Relaxed structures: Pm-3m KMgF3(100) on Fm-3m ThO2(111)

5 cells of KMgF3(100) on 6 of ThO2(111), with [010] along [10-1]; the film is strained by +4.0% and +0.1% in the plane and −0.9% along its normal. The learned potential PET-MAD placed the film on the substrate, for up to three pairs of terminations. DFT then relaxed up to 6 Å on each side of the interface, with the rest of the substrate held and the rest of the film rigid, and the same atoms of each slab alone.

The interface (75 F, 25 K, 25 Mg, 72 O and 36 Th atoms), relaxed in r2SCAN+rVV10:
233
Lattice="3.9524 0 0 0 20.5375 0 0 0 51.2" pbc="T T F"
O 3.948 0.001 6.845
O 1.972 3.424 6.845
O 3.948 6.847 6.845
O 1.972 10.27 6.845
O 3.948 13.693 6.845
O 1.972 17.116 6.845
Th 1.973 1.14 7.58
Th 3.95 4.563 7.58
Th 1.973 7.986 7.58
Th 3.95 11.409 7.58
Th 1.973 14.832 7.58
Th 3.95 18.255 7.58
O 3.951 2.284 8.421
O 1.975 5.707 8.421
O 3.951 9.13 8.421
O 1.975 12.553 8.421
O 3.951 15.976 8.421
O 1.975 19.399 8.421
O 1.976 1.141 9.932
O 0 4.563 9.932
O 1.976 7.986 9.932
O 0 11.409 9.932
O 1.976 14.832 9.932
O 0 18.255 9.932
Th 3.95 2.282 10.749
Th 1.974 5.705 10.749
Th 3.95 9.128 10.749
Th 1.974 12.55 10.749
Th 3.95 15.973 10.749
Th 1.974 19.396 10.749
O 0 0 11.566
O 1.976 3.423 11.566
O 0 6.846 11.566
O 1.976 10.269 11.566
O 0 13.692 11.566
O 1.976 17.115 11.566
O 0 2.282 13.18
O 1.976 5.705 13.18
O 0 9.128 13.18
O 1.976 12.551 13.18
O 0 15.974 13.18
O 1.976 19.396 13.18
Th 0 0 13.987
Th 1.976 3.423 13.987
Th 0 6.846 13.987
Th 1.976 10.269 13.987
Th 0 13.692 13.987
Th 1.976 17.115 13.987
O 1.976 1.141 14.793
O 0 4.564 14.793
O 1.976 7.987 14.793
O 0 11.41 14.793
O 1.976 14.833 14.793
O 0 18.256 14.793
O 0 0 16.407
O 1.976 3.423 16.407
O 0 6.846 16.407
O 1.976 10.269 16.407
O 0 13.692 16.407
O 1.976 17.115 16.407
Th 1.976 1.141 17.214
Th 0 4.564 17.214
Th 1.976 7.987 17.214
Th 0 11.41 17.214
Th 1.976 14.833 17.214
Th 0 18.256 17.214
O 0 2.282 18.02
O 1.976 5.705 18.02
O 0 9.128 18.02
O 1.976 12.551 18.02
O 0 15.974 18.02
O 1.976 19.396 18.02
O 1.977 1.129 19.611
O 0 4.59 19.612
O 1.976 7.992 19.642
O 0.001 18.242 19.641
O 0 11.414 19.662
O 1.976 14.821 19.655
Th 0.001 2.267 20.407
Th 1.977 5.688 20.409
Th 0 9.141 20.452
Th 1.977 12.557 20.473
Th 0.001 15.988 20.466
Th 1.977 19.397 20.451
O 0.001 0.006 21.233
O 1.977 3.427 21.183
O 0 6.842 21.275
O 1.976 10.256 21.301
O 0.001 13.702 21.306
O 1.977 17.107 21.281
O 0.001 2.326 22.744
O 1.977 5.658 22.802
O 3.952 9.11 22.848
O 1.978 19.367 22.818
O 1.977 12.509 22.866
O 0.001 16.056 22.865
Th 1.978 3.373 23.576
Th 0 6.819 23.573
Th 0.002 0.061 23.657
Th 1.977 10.232 23.697
Th 0.002 13.711 23.672
Th 1.979 17.17 23.672
O 1.978 1.198 24.212
O 1.975 7.909 24.327
O 1.977 14.866 24.319
O 0.002 4.432 24.499
O 0.002 11.363 24.467
O 0.002 18.348 24.517
F 0.004 0.352 26.097
F 1.981 3.461 26.296
F 0.006 13.452 26.295
Mg 0.005 3.892 26.451
Mg 0.006 11.432 26.508
F 1.983 11.37 26.513
Mg 0.006 18.983 26.544
F 0.01 9.465 26.611
F 1.982 18.999 26.564
F 0.012 5.727 26.866
Mg 0.015 7.621 27.004
Mg 0.01 15.275 26.952
F 1.986 15.293 27.025
F 0.008 17.136 26.994
F 1.99 7.54 27.057
K 1.983 0.923 28.041
F 0.007 3.294 28.357
F 0.009 11.494 28.586
F 0.008 19.503 28.555
K 1.987 5.403 28.741
K 1.988 9.532 28.712
K 1.987 13.348 28.757
F 0.01 15.154 28.831
K 1.986 17.446 28.754
F 0.013 7.543 28.863
F 0.01 1.143 30.499
Mg 0.009 3.157 30.51
F 1.986 3.223 30.504
F 0.01 5.247 30.589
F 1.986 11.403 30.618
F 0.01 17.52 30.628
Mg 0.01 19.625 30.561
F 1.986 19.598 30.597
Mg 0.011 7.341 30.725
F 1.987 7.314 30.732
F 0.011 9.413 30.706
Mg 0.01 11.414 30.656
Mg 0.01 15.463 30.71
F 1.986 15.468 30.709
F 0.01 13.397 30.751
K 1.987 1.128 32.613
F 0.011 3.182 32.613
K 1.987 5.235 32.613
F 0.011 7.289 32.613
K 1.987 9.343 32.613
F 0.011 11.397 32.613
K 1.987 13.45 32.613
F 0.011 15.504 32.613
K 1.987 17.558 32.613
F 0.011 19.612 32.613
F 0.011 1.128 34.571
Mg 0.011 3.182 34.571
F 1.987 3.182 34.571
F 0.011 5.235 34.571
Mg 0.011 7.289 34.571
F 1.987 7.289 34.571
F 0.011 9.343 34.571
Mg 0.011 11.397 34.571
F 1.987 11.397 34.571
F 0.011 13.45 34.571
Mg 0.011 15.504 34.571
F 1.987 15.504 34.571
F 0.011 17.558 34.571
Mg 0.011 19.612 34.571
F 1.987 19.612 34.571
K 1.987 1.128 36.529
F 0.011 3.182 36.529
K 1.987 5.235 36.529
F 0.011 7.289 36.529
K 1.987 9.343 36.529
F 0.011 11.397 36.529
K 1.987 13.45 36.529
F 0.011 15.504 36.529
K 1.987 17.558 36.529
F 0.011 19.612 36.529
F 0.011 1.128 38.487
Mg 0.011 3.182 38.487
F 1.987 3.182 38.487
F 0.011 5.235 38.487
Mg 0.011 7.289 38.487
F 1.987 7.289 38.487
F 0.011 9.343 38.487
Mg 0.011 11.397 38.487
F 1.987 11.397 38.487
F 0.011 13.45 38.487
Mg 0.011 15.504 38.487
F 1.987 15.504 38.487
F 0.011 17.558 38.487
Mg 0.011 19.612 38.487
F 1.987 19.612 38.487
K 1.984 1.124 40.435
K 1.984 5.231 40.435
K 1.984 9.339 40.435
K 1.984 13.446 40.435
K 1.984 17.554 40.435
F 0.009 3.181 40.453
F 0.009 7.289 40.453
F 0.009 11.396 40.453
F 0.009 15.504 40.453
F 0.009 19.611 40.453
F 0.01 1.128 42.407
Mg 0.008 3.182 42.427
F 1.985 3.181 42.407
F 0.01 5.235 42.407
Mg 0.008 7.289 42.427
F 1.985 7.289 42.407
F 0.01 9.343 42.407
Mg 0.008 11.397 42.427
F 1.985 11.396 42.407
F 0.01 13.45 42.407
Mg 0.008 15.504 42.427
F 1.985 15.504 42.407
F 0.01 17.558 42.407
Mg 0.008 19.612 42.427
F 1.985 19.611 42.407
K 1.986 1.127 44.284
K 1.986 5.234 44.284
K 1.986 9.342 44.284
K 1.986 13.449 44.284
K 1.986 17.557 44.284
F 0.007 3.182 44.383
F 0.007 7.29 44.383
F 0.007 11.397 44.383
F 0.007 15.505 44.383
F 0.007 19.612 44.383

The strained slab of Pm-3m KMgF3(100) alone (75 F, 25 K and 25 Mg atoms), relaxed in r2SCAN+rVV10:
125
Lattice="3.9524 0 0 0 20.5375 0 0 0 32" pbc="T T F"
F 1.987 3.18 7.118
F 1.987 7.287 7.118
F 1.987 11.394 7.122
F 1.986 15.5 7.12
F 1.987 19.61 7.121
F 0.008 1.126 7.198
F 0.008 5.233 7.196
F 0.009 9.34 7.197
F 0.008 13.448 7.2
F 0.01 17.556 7.2
Mg 0.011 3.18 7.267
Mg 0.011 7.288 7.266
Mg 0.01 11.394 7.269
Mg 0.01 15.503 7.268
Mg 0.011 19.61 7.268
K 1.988 1.125 9.129
K 1.986 5.233 9.124
K 1.988 9.34 9.131
K 1.985 13.448 9.131
K 1.989 17.557 9.132
F 0.012 3.179 9.189
F 0.01 7.285 9.189
F 0.012 11.39 9.191
F 0.011 15.501 9.191
F 0.012 19.609 9.191
F 0.013 1.125 11.146
F 1.991 3.178 11.144
F 0.009 5.23 11.147
F 1.989 7.283 11.142
F 0.013 9.338 11.146
F 1.99 11.393 11.143
F 0.012 13.447 11.146
F 1.989 15.501 11.143
F 0.012 17.555 11.146
F 1.99 19.608 11.143
Mg 0.015 3.181 11.154
Mg 0.012 7.285 11.153
Mg 0.014 11.394 11.153
Mg 0.013 15.503 11.154
Mg 0.014 19.61 11.154
K 1.99 1.125 13.112
F 0.014 3.179 13.112
K 1.99 5.232 13.112
F 0.014 7.286 13.112
K 1.99 9.34 13.112
F 0.014 11.394 13.112
K 1.99 13.447 13.112
F 0.014 15.501 13.112
K 1.99 17.555 13.112
F 0.014 19.609 13.112
F 0.014 1.125 15.07
Mg 0.014 3.179 15.07
F 1.99 3.179 15.07
F 0.014 5.232 15.07
Mg 0.014 7.286 15.07
F 1.99 7.286 15.07
F 0.014 9.34 15.07
Mg 0.014 11.394 15.07
F 1.99 11.394 15.07
F 0.014 13.447 15.07
Mg 0.014 15.501 15.07
F 1.99 15.501 15.07
F 0.014 17.555 15.07
Mg 0.014 19.609 15.07
F 1.99 19.609 15.07
K 1.99 1.125 17.028
F 0.014 3.179 17.028
K 1.99 5.232 17.028
F 0.014 7.286 17.028
K 1.99 9.34 17.028
F 0.014 11.394 17.028
K 1.99 13.447 17.028
F 0.014 15.501 17.028
K 1.99 17.555 17.028
F 0.014 19.609 17.028
F 0.014 1.125 18.986
Mg 0.014 3.179 18.986
F 1.99 3.179 18.986
F 0.014 5.232 18.986
Mg 0.014 7.286 18.986
F 1.99 7.286 18.986
F 0.014 9.34 18.986
Mg 0.014 11.394 18.986
F 1.99 11.394 18.986
F 0.014 13.447 18.986
Mg 0.014 15.501 18.986
F 1.99 15.501 18.986
F 0.014 17.555 18.986
Mg 0.014 19.609 18.986
F 1.99 19.609 18.986
K 1.988 1.121 20.934
K 1.988 5.228 20.934
K 1.988 9.336 20.934
K 1.988 13.443 20.934
K 1.988 17.551 20.934
F 0.013 3.178 20.952
F 0.013 7.286 20.952
F 0.013 11.393 20.952
F 0.013 15.501 20.952
F 0.013 19.608 20.952
F 0.013 1.125 22.906
Mg 0.011 3.179 22.926
F 1.989 3.178 22.906
F 0.013 5.232 22.906
Mg 0.011 7.286 22.926
F 1.989 7.286 22.906
F 0.013 9.34 22.906
Mg 0.011 11.394 22.926
F 1.989 11.393 22.906
F 0.013 13.447 22.906
Mg 0.011 15.501 22.926
F 1.989 15.501 22.906
F 0.013 17.555 22.906
Mg 0.011 19.609 22.926
F 1.989 19.608 22.906
K 1.99 1.124 24.783
K 1.99 5.231 24.783
K 1.99 9.339 24.783
K 1.99 13.446 24.783
K 1.99 17.554 24.783
F 0.01 3.179 24.882
F 0.01 7.287 24.882
F 0.01 11.394 24.882
F 0.01 15.502 24.882
F 0.01 19.609 24.882

The interface (75 F, 25 K, 25 Mg, 72 O and 36 Th atoms), relaxed in r2SCAN+rVV10:
233
Lattice="3.9524 0 0 0 20.5375 0 0 0 51.2" pbc="T T F"
O 3.948 0.001 6.76
O 1.972 3.424 6.76
O 3.948 6.847 6.76
O 1.972 10.27 6.76
O 3.948 13.693 6.76
O 1.972 17.116 6.76
Th 1.973 1.14 7.495
Th 3.95 4.563 7.495
Th 1.973 7.986 7.495
Th 3.95 11.409 7.495
Th 1.973 14.832 7.495
Th 3.95 18.255 7.495
O 3.951 2.284 8.336
O 1.975 5.707 8.336
O 3.951 9.13 8.336
O 1.975 12.553 8.336
O 3.951 15.976 8.336
O 1.975 19.399 8.336
O 1.976 1.141 9.847
O 0 4.563 9.847
O 1.976 7.986 9.847
O 0 11.409 9.847
O 1.976 14.832 9.847
O 0 18.255 9.847
Th 3.95 2.282 10.664
Th 1.974 5.705 10.664
Th 3.95 9.128 10.664
Th 1.974 12.55 10.664
Th 3.95 15.973 10.664
Th 1.974 19.396 10.664
O 0 0 11.481
O 1.976 3.423 11.481
O 0 6.846 11.481
O 1.976 10.269 11.481
O 0 13.692 11.481
O 1.976 17.115 11.481
O 0 2.282 13.095
O 1.976 5.705 13.095
O 0 9.128 13.095
O 1.976 12.551 13.095
O 0 15.974 13.095
O 1.976 19.396 13.095
Th 0 0 13.901
Th 1.976 3.423 13.901
Th 0 6.846 13.901
Th 1.976 10.269 13.901
Th 0 13.692 13.901
Th 1.976 17.115 13.901
O 1.976 1.141 14.708
O 0 4.564 14.708
O 1.976 7.987 14.708
O 0 11.41 14.708
O 1.976 14.833 14.708
O 0 18.256 14.708
O 0 0 16.322
O 1.976 3.423 16.322
O 0 6.846 16.322
O 1.976 10.269 16.322
O 0 13.692 16.322
O 1.976 17.115 16.322
Th 1.976 1.141 17.129
Th 0 4.564 17.129
Th 1.976 7.987 17.129
Th 0 11.41 17.129
Th 1.976 14.833 17.129
Th 0 18.256 17.129
O 0 2.282 17.935
O 1.976 5.705 17.935
O 0 9.128 17.935
O 1.976 12.551 17.935
O 0 15.974 17.935
O 1.976 19.396 17.935
O 1.974 1.143 19.519
O 0.001 4.582 19.535
O 0 18.237 19.538
O 1.976 8.002 19.571
O 3.951 11.407 19.59
O 1.978 14.816 19.572
Th 3.951 2.281 20.306
Th 1.978 5.716 20.346
Th 1.974 19.382 20.323
Th 3.95 9.139 20.393
Th 1.978 12.557 20.415
Th 0.002 15.961 20.379
O 3.945 0 21.116
O 1.978 3.426 21.129
O 0.002 6.843 21.202
O 1.972 10.271 21.248
O 0.003 13.692 21.239
O 1.98 17.109 21.177
O 0.012 2.273 22.645
O 1.97 5.67 22.721
O 1.951 19.41 22.66
O 0.004 9.104 22.785
O 1.968 12.576 22.816
O 0.02 16.003 22.754
Th 0.015 0.022 23.458
Th 1.958 3.384 23.466
Th 1.942 17.174 23.547
Th 0.033 6.783 23.567
Th 1.927 10.241 23.621
Th 0.054 13.725 23.651
O 2.032 1.127 24.209
O 3.908 4.465 24.269
O 2.015 7.91 24.324
O 3.905 11.411 24.349
O 2.048 14.931 24.348
O 3.874 18.349 24.251
F 0.685 13.746 26.619
F 0.898 5.807 26.73
F 1.037 9.777 26.689
F 1.155 17.817 26.716
F 0.768 1.528 26.758
K 2.94 15.87 26.848
K 2.829 20.015 26.845
K 2.974 3.63 26.875
K 2.834 7.735 26.908
K 2.895 11.767 26.868
Mg 0.867 13.821 28.636
Mg 0.883 1.53 28.684
F 2.854 1.53 28.737
F 0.917 3.614 28.692
Mg 0.913 5.68 28.68
F 2.888 5.657 28.718
Mg 0.936 9.761 28.672
F 2.915 9.765 28.706
F 0.903 11.797 28.704
F 2.839 13.829 28.663
F 0.923 15.851 28.687
Mg 0.971 17.918 28.662
F 2.954 17.932 28.714
F 0.915 19.982 28.682
F 0.914 7.732 28.752
F 0.894 1.526 30.65
F 0.887 13.838 30.633
F 0.947 17.934 30.642
K 2.883 3.589 30.658
F 0.912 5.645 30.651
K 2.895 7.701 30.674
F 0.927 9.765 30.65
K 2.885 11.799 30.667
K 2.893 15.887 30.655
K 2.895 19.999 30.651
Mg 0.913 1.526 32.612
F 2.89 1.526 32.612
F 0.913 3.58 32.612
Mg 0.913 5.634 32.612
F 2.89 5.634 32.612
F 0.913 7.688 32.612
Mg 0.913 9.742 32.612
F 2.89 9.742 32.612
F 0.913 11.795 32.612
Mg 0.913 13.849 32.612
F 2.89 13.849 32.612
F 0.913 15.903 32.612
Mg 0.913 17.956 32.612
F 2.89 17.956 32.612
F 0.913 20.01 32.612
F 0.913 1.526 34.569
K 2.89 3.58 34.569
F 0.913 5.634 34.569
K 2.89 7.688 34.569
F 0.913 9.742 34.569
K 2.89 11.795 34.569
F 0.913 13.849 34.569
K 2.89 15.903 34.569
F 0.913 17.956 34.569
K 2.89 20.01 34.569
Mg 0.913 1.526 36.527
F 2.89 1.526 36.527
F 0.913 3.58 36.527
Mg 0.913 5.634 36.527
F 2.89 5.634 36.527
F 0.913 7.688 36.527
Mg 0.913 9.742 36.527
F 2.89 9.742 36.527
F 0.913 11.795 36.527
Mg 0.913 13.849 36.527
F 2.89 13.849 36.527
F 0.913 15.903 36.527
Mg 0.913 17.956 36.527
F 2.89 17.956 36.527
F 0.913 20.01 36.527
F 0.913 1.526 38.485
K 2.89 3.58 38.485
F 0.913 5.634 38.485
K 2.89 7.688 38.485
F 0.913 9.742 38.485
K 2.89 11.795 38.485
F 0.913 13.849 38.485
K 2.89 15.903 38.485
F 0.913 17.956 38.485
K 2.89 20.01 38.485
Mg 0.913 1.528 40.444
Mg 0.913 5.635 40.444
Mg 0.913 9.743 40.444
Mg 0.913 13.85 40.444
Mg 0.913 17.958 40.444
F 2.888 1.526 40.455
F 0.91 3.58 40.451
F 2.888 5.634 40.455
F 0.91 7.688 40.451
F 2.888 9.741 40.455
F 0.91 11.795 40.451
F 2.888 13.849 40.455
F 0.91 15.903 40.451
F 2.888 17.956 40.455
F 0.91 20.01 40.451
F 0.911 1.526 42.407
F 0.911 5.634 42.407
F 0.911 9.741 42.407
F 0.911 13.849 42.407
F 0.911 17.956 42.407
K 2.886 3.578 42.462
K 2.886 7.686 42.462
K 2.886 11.793 42.462
K 2.886 15.901 42.462
K 2.886 20.008 42.462
Mg 0.91 1.526 44.329
Mg 0.91 5.633 44.329
Mg 0.91 9.741 44.329
Mg 0.91 13.848 44.329
Mg 0.91 17.956 44.329
F 0.905 3.578 44.388
F 0.905 7.685 44.388
F 0.905 11.793 44.388
F 0.905 15.9 44.388
F 0.905 20.008 44.388
F 2.887 1.527 44.483
F 2.887 5.635 44.483
F 2.887 9.742 44.483
F 2.887 13.85 44.483
F 2.887 17.957 44.483

The strained slab of Pm-3m KMgF3(100) alone (75 F, 25 K and 25 Mg atoms), relaxed in r2SCAN+rVV10:
125
Lattice="3.9524 0 0 0 20.5375 0 0 0 32" pbc="T T F"
F 0.91 1.525 7.118
F 0.91 5.633 7.118
F 0.91 9.74 7.118
F 0.91 13.848 7.118
F 0.91 17.955 7.118
K 2.887 3.577 7.216
K 2.887 7.685 7.216
K 2.887 11.792 7.216
K 2.887 15.9 7.216
K 2.887 20.007 7.216
Mg 0.911 1.525 9.069
F 2.887 1.524 9.098
F 0.91 3.579 9.094
Mg 0.911 5.633 9.069
F 2.887 5.632 9.098
F 0.91 7.686 9.094
Mg 0.911 9.74 9.069
F 2.887 9.739 9.098
F 0.91 11.794 9.094
Mg 0.911 13.848 9.069
F 2.887 13.847 9.098
F 0.91 15.901 9.094
Mg 0.911 17.955 9.069
F 2.887 17.954 9.098
F 0.91 20.009 9.094
F 0.911 1.525 11.047
F 0.911 5.633 11.047
F 0.911 9.74 11.047
F 0.911 13.848 11.047
F 0.911 17.955 11.047
K 2.888 3.578 11.063
K 2.888 7.686 11.063
K 2.888 11.793 11.063
K 2.888 15.901 11.063
K 2.888 20.008 11.063
Mg 0.912 1.525 13.013
F 2.888 1.525 13.013
F 0.912 3.579 13.013
Mg 0.912 5.633 13.013
F 2.888 5.633 13.013
F 0.912 7.687 13.013
Mg 0.912 9.74 13.013
F 2.888 9.74 13.013
F 0.912 11.794 13.013
Mg 0.912 13.848 13.013
F 2.888 13.848 13.013
F 0.912 15.902 13.013
Mg 0.912 17.955 13.013
F 2.888 17.955 13.013
F 0.912 20.009 13.013
F 0.912 1.525 14.971
K 2.888 3.579 14.971
F 0.912 5.633 14.971
K 2.888 7.687 14.971
F 0.912 9.74 14.971
K 2.888 11.794 14.971
F 0.912 13.848 14.971
K 2.888 15.902 14.971
F 0.912 17.955 14.971
K 2.888 20.009 14.971
Mg 0.912 1.525 16.929
F 2.888 1.525 16.929
F 0.912 3.579 16.929
Mg 0.912 5.633 16.929
F 2.888 5.633 16.929
F 0.912 7.687 16.929
Mg 0.912 9.74 16.929
F 2.888 9.74 16.929
F 0.912 11.794 16.929
Mg 0.912 13.848 16.929
F 2.888 13.848 16.929
F 0.912 15.902 16.929
Mg 0.912 17.955 16.929
F 2.888 17.955 16.929
F 0.912 20.009 16.929
F 0.912 1.525 18.887
K 2.888 3.579 18.887
F 0.912 5.633 18.887
K 2.888 7.687 18.887
F 0.912 9.74 18.887
K 2.888 11.794 18.887
F 0.912 13.848 18.887
K 2.888 15.902 18.887
F 0.912 17.955 18.887
K 2.888 20.009 18.887
Mg 0.912 1.527 20.846
Mg 0.912 5.634 20.846
Mg 0.912 9.742 20.846
Mg 0.912 13.849 20.846
Mg 0.912 17.957 20.846
F 2.886 1.525 20.856
F 0.909 3.579 20.853
F 2.886 5.633 20.856
F 0.909 7.686 20.853
F 2.886 9.74 20.856
F 0.909 11.794 20.853
F 2.886 13.848 20.856
F 0.909 15.901 20.853
F 2.886 17.955 20.856
F 0.909 20.009 20.853
F 0.91 1.525 22.808
F 0.91 5.633 22.808
F 0.91 9.74 22.808
F 0.91 13.848 22.808
F 0.91 17.955 22.808
K 2.884 3.577 22.864
K 2.884 7.684 22.864
K 2.884 11.792 22.864
K 2.884 15.899 22.864
K 2.884 20.007 22.864
Mg 0.908 1.524 24.731
Mg 0.908 5.632 24.731
Mg 0.908 9.739 24.731
Mg 0.908 13.847 24.731
Mg 0.908 17.954 24.731
F 0.903 3.577 24.79
F 0.903 7.684 24.79
F 0.903 11.792 24.79
F 0.903 15.899 24.79
F 0.903 20.007 24.79
F 2.885 1.526 24.885
F 2.885 5.633 24.885
F 2.885 9.741 24.885
F 2.885 13.848 24.885
F 2.885 17.956 24.885
